Relaxed structures: Fm-3m NbN(100) on Ccce AuSn4(010)

9 cells of NbN(100) on 2 of AuSn4(010), with [01-1] along [101]; the film is strained by −1.1% and −1.4% in the plane and +0.7% along its normal. The learned potential PET-MAD placed the film on the substrate, for up to three pairs of terminations. DFT then relaxed up to 6 Å on each side of the interface, with the rest of the substrate held and the rest of the film rigid, and the same atoms of each slab alone.

The interface (8 Au, 54 N, 54 Nb and 32 Sn atoms), relaxed in r2SCAN+rVV10:
148
Lattice="6.5157 6.5326 0 -6.5157 6.5326 0 0 0 38.4" pbc="T T F"
Au -0.003 6.525 7.513
Au -0.003 13.058 7.513
Sn -4.662 4.696 7.894
Sn 1.854 4.696 7.894
Sn -1.86 8.356 7.899
Sn 4.655 8.356 7.899
Sn 1.808 1.851 7.954
Sn -1.818 4.671 7.958
Sn 1.807 8.383 7.954
Sn -1.818 11.204 7.958
Sn 1.076 1.083 10.759
Sn -2.182 2.194 10.79
Sn -4.335 4.349 10.791
Sn 2.18 4.349 10.791
Sn -1.073 5.458 10.76
Sn 5.443 5.458 10.76
Sn 1.076 7.616 10.759
Sn -2.182 8.726 10.79
Au 0 3.266 12.313
Au -3.258 6.533 12.313
Au 3.258 6.533 12.313
Au 0 9.799 12.313
Sn -1.092 1.108 13.892
Sn -2.198 4.365 13.867
Sn 4.344 4.405 13.905
Sn 1.053 5.448 13.877
Sn -1.054 7.617 13.876
Sn -4.344 8.661 13.906
Sn 2.198 8.701 13.864
Sn 1.091 11.957 13.89
Sn -2.078 5.604 16.628
Sn 2.078 7.466 16.624
Sn -0.872 2.171 16.668
Au 3.259 3.267 16.748
Sn 4.658 5.659 16.733
Sn -4.66 7.409 16.737
Sn 0.871 10.9 16.666
Sn 0.883 4.655 16.787
Sn -0.883 8.412 16.786
Au -3.26 3.269 17.408
N 3.203 5.429 19.545
N 1.11 3.192 19.567
N -3.178 7.635 19.556
N -1.081 9.869 19.558
N -1.037 5.436 19.728
N -5.42 5.492 19.685
N 1.057 7.626 19.715
N 5.436 7.576 19.679
Nb -3.237 9.801 19.746
Nb 1.079 5.334 19.794
Nb 5.34 5.472 19.781
Nb -5.317 7.598 19.782
Nb -1.052 7.718 19.795
Nb -1.05 3.156 19.894
Nb -3.163 5.481 19.896
Nb 3.172 7.58 19.889
Nb 1.064 9.909 19.89
N -3.25 3.264 19.985
Nb 1.069 3.322 21.79
Nb 3.316 5.466 21.784
Nb -3.298 7.593 21.787
Nb -1.051 9.74 21.786
Nb -1.047 1.132 21.856
Nb -1.112 5.475 21.888
Nb 1.136 7.593 21.879
Nb 1.079 11.922 21.863
N 1.081 1.089 22.029
N -1.082 7.603 22.05
N -3.25 9.796 21.966
N -1.057 11.969 22.025
Nb -3.235 3.26 22.077
N -1.075 3.311 22.112
N -3.282 5.433 22.108
N 1.104 5.462 22.05
N 3.311 7.622 22.101
N 1.106 9.749 22.106
N 1.132 3.256 24.113
N 3.265 5.408 24.106
N -3.243 7.657 24.105
N -1.108 9.814 24.104
N -1.058 5.442 24.209
N -5.425 5.463 24.182
N 1.084 7.618 24.198
N 5.448 7.595 24.17
N -3.252 3.271 24.319
Nb -1.02 3.22 24.366
Nb 1.112 5.408 24.367
Nb 5.413 5.44 24.369
Nb -3.228 5.515 24.364
Nb -5.395 7.631 24.369
Nb 3.254 7.561 24.361
Nb -1.083 7.658 24.366
Nb -3.24 9.795 24.374
Nb 1.031 9.825 24.367
Nb -1.074 1.086 26.493
Nb -3.246 3.263 26.493
N -1.074 3.264 26.493
Nb 1.098 3.264 26.493
Nb -5.418 5.441 26.493
N -3.246 5.441 26.493
Nb -1.074 5.441 26.493
N 1.098 5.441 26.493
Nb 3.27 5.441 26.493
N -5.418 7.619 26.493
Nb -3.246 7.619 26.493
N -1.074 7.619 26.493
Nb 1.098 7.619 26.493
N 3.27 7.619 26.493
N -3.246 9.796 26.493
Nb -1.074 9.796 26.493
N 1.098 9.796 26.493
N -1.074 11.974 26.493
N -1.07 1.088 28.661
N -3.241 3.265 28.661
N 1.102 3.265 28.661
N -5.413 5.443 28.661
N -1.07 5.443 28.661
N 3.274 5.443 28.661
N -3.242 7.62 28.661
N 1.102 7.62 28.661
N -1.07 9.798 28.661
Nb -1.069 3.266 28.861
Nb -3.241 5.443 28.861
Nb 1.103 5.443 28.861
Nb -5.413 7.621 28.861
Nb -1.069 7.621 28.861
Nb 3.274 7.621 28.861
Nb -3.241 9.799 28.861
Nb 1.103 9.799 28.861
Nb -1.069 11.976 28.861
Nb -1.064 1.086 30.79
Nb -3.236 3.263 30.79
Nb 1.108 3.263 30.79
Nb -5.408 5.441 30.79
Nb -1.064 5.441 30.79
Nb 3.28 5.441 30.79
Nb -3.236 7.619 30.79
Nb 1.108 7.619 30.79
Nb -1.064 9.796 30.79
N -1.063 3.264 31.078
N -3.235 5.442 31.078
N 1.108 5.442 31.078
N -5.407 7.62 31.078
N -1.063 7.62 31.078
N 3.28 7.62 31.078
N -3.235 9.797 31.078
N 1.108 9.797 31.078
N -1.063 11.975 31.078

The strained slab of Fm-3m NbN(100) alone (54 N and 54 Nb atoms), relaxed in r2SCAN+rVV10:
108
Lattice="6.5157 6.5326 0 -6.5157 6.5326 0 0 0 25.6" pbc="T T F"
N -1.117 5.333 6.926
N 5.398 7.511 6.927
N -1.118 9.688 6.927
N 1.057 3.153 6.966
N 3.222 5.331 6.965
N -3.294 7.508 6.965
N 1.057 7.508 6.965
N 3.222 9.685 6.964
N 1.057 11.863 6.966
Nb -1.119 3.157 7.31
Nb -3.277 5.331 7.308
Nb 1.046 5.331 7.306
Nb -5.47 7.508 7.307
Nb -1.119 7.512 7.31
Nb 3.239 7.509 7.308
Nb -3.277 9.687 7.308
Nb 1.045 9.685 7.307
Nb -1.119 11.867 7.31
Nb -1.121 5.334 9.241
Nb 5.395 7.511 9.241
Nb -1.121 9.689 9.241
Nb 1.056 3.138 9.27
Nb 3.211 5.317 9.268
Nb -3.305 7.495 9.269
Nb 1.057 7.493 9.269
Nb 3.211 9.673 9.268
Nb 1.056 11.849 9.27
N 1.045 5.319 9.45
N 3.226 7.497 9.45
N 1.046 9.674 9.45
N -1.125 3.154 9.455
N -3.29 5.32 9.45
N -5.47 7.497 9.45
N -1.125 7.509 9.456
N -3.29 9.674 9.45
N -1.124 11.864 9.456
N -1.117 5.409 11.454
N 5.398 7.587 11.455
N -1.117 9.764 11.455
N 1.087 3.122 11.561
N 3.189 5.301 11.56
N -3.326 7.478 11.56
N 1.087 7.477 11.56
N 3.189 9.656 11.559
N 1.087 11.832 11.561
Nb -1.121 3.247 11.813
Nb -3.204 5.291 11.813
Nb 0.973 5.287 11.816
Nb 5.395 5.425 11.813
Nb -5.544 7.463 11.816
Nb 3.312 7.469 11.813
Nb -1.119 7.602 11.813
Nb -3.204 9.646 11.813
Nb 0.972 9.64 11.816
N -1.125 3.076 13.91
Nb 1.047 3.076 13.91
N -3.297 5.253 13.91
Nb -1.125 5.253 13.91
N 1.047 5.253 13.91
Nb 3.219 5.253 13.91
N -5.469 7.431 13.91
Nb -3.297 7.431 13.91
N -1.125 7.431 13.91
Nb 1.047 7.431 13.91
N 3.219 7.431 13.91
Nb 5.391 7.431 13.91
N -3.297 9.608 13.91
Nb -1.125 9.608 13.91
N 1.047 9.608 13.91
Nb 3.219 9.608 13.91
N -1.125 11.786 13.91
Nb 1.047 11.786 13.91
N 1.051 3.078 16.078
N -1.121 5.255 16.078
N 3.223 5.255 16.078
N -3.293 7.433 16.078
N 1.051 7.433 16.078
N 5.395 7.433 16.078
N -1.121 9.61 16.078
N 3.223 9.61 16.078
N 1.051 11.788 16.078
Nb -1.12 3.078 16.279
Nb -3.292 5.256 16.279
Nb 1.052 5.256 16.279
Nb -5.464 7.433 16.279
Nb -1.12 7.433 16.279
Nb 3.223 7.433 16.279
Nb -3.292 9.611 16.279
Nb 1.052 9.611 16.279
Nb -1.12 11.788 16.279
Nb 1.057 3.076 18.208
Nb -1.115 5.253 18.208
Nb 3.229 5.253 18.208
Nb -3.287 7.431 18.208
Nb 1.057 7.431 18.208
Nb 5.401 7.431 18.208
Nb -1.115 9.608 18.208
Nb 3.229 9.608 18.208
Nb 1.057 11.786 18.208
N -1.114 3.077 18.495
N -3.286 5.254 18.495
N 1.057 5.254 18.495
N -5.458 7.432 18.495
N -1.115 7.432 18.495
N 3.229 7.432 18.495
N -3.286 9.609 18.495
N 1.057 9.609 18.495
N -1.114 11.787 18.495
